Relaxed crystal structures

ZrCd3 (Pm-3m), relaxed in PBE:
{"group": "Pm-3m", "cell": {"a": 4.421}, "sites": [["Zr", "1a", 0, 0, 0], ["Cd", "3c", 0, 0.5, 0.5]]}

ZrTe3 (P21/m), relaxed in PBE:
{"group": "P2_1/m", "cell": {"a": 5.951, "b": 3.943, "c": 10.626, "beta": 96.66}, "sites": [["Zr", "2e", 0.2835, 0.25, 0.6618], ["Te", "2e", 0.7609, 0.25, 0.5522], ["Te", "2e", 0.4429, 0.25, 0.1791], ["Te", "2e", 0.9232, 0.25, 0.178]]}

ScZr2Te6 (P-31m), relaxed in PBE:
{"group": "P-31m", "cell": {"a": 6.886, "c": 6.962}, "sites": [["Sc", "1a", 0, 0, 0], ["Zr", "2c", "1/3", "2/3", 0], ["Te", "6k", 0.3345, 0, 0.2577]]}

LuZr2Te6 (P-31m), relaxed in PBE:
{"group": "P-31m", "cell": {"a": 6.995, "c": 6.939}, "sites": [["Lu", "1a", 0, 0, 0], ["Zr", "2c", "1/3", "2/3", 0], ["Te", "6k", 0.343, 0, 0.2592]]}

ScZrTe4 (P2/m), relaxed in PBE:
{"group": "P2/m", "cell": {"a": 6.921, "b": 3.972, "c": 6.862, "beta": 90.29}, "sites": [["Sc", "1a", 0, 0, 0], ["Zr", "1e", 0.5, 0.5, 0], ["Te", "2m", 0.3349, 0, 0.2609], ["Te", "2n", 0.8324, 0.5, 0.2588]]}

ScZrTe6 (Pm), relaxed in PBE:
{"group": "Pm", "cell": {"a": 6.004, "b": 3.872, "c": 10.896, "beta": 97.37}, "sites": [["Zr", "1a", 0.2835, 0, 0.662], ["Te", "1a", 0.7628, 0, 0.5617], ["Te", "1a", 0.43, 0, 0.1943], ["Te", "1a", 0.8811, 0, 0.1676], ["Sc", "1b", 0.7125, 0.5, 0.354], ["Te", "1b", 0.2309, 0.5, 0.4546], ["Te", "1b", 0.5593, 0.5, 0.8186], ["Te", "1b", 0.093, 0.5, 0.826]]}

Sc2Zr3Te10 (C2/m), relaxed in PBE:
{"group": "C2/m", "cell": {"a": 6.912, "b": 19.914, "c": 6.863, "beta": 90.2}, "sites": [["Zr", "2a", 0, 0, 0], ["Zr", "4g", 0, 0.2001, 0], ["Sc", "4g", 0, 0.4005, 0], ["Te", "4i", 0.3335, 0, 0.2586], ["Te", "8j", 0.3331, 0.2007, 0.2601], ["Te", "8j", 0.3352, 0.4001, 0.2602]]}
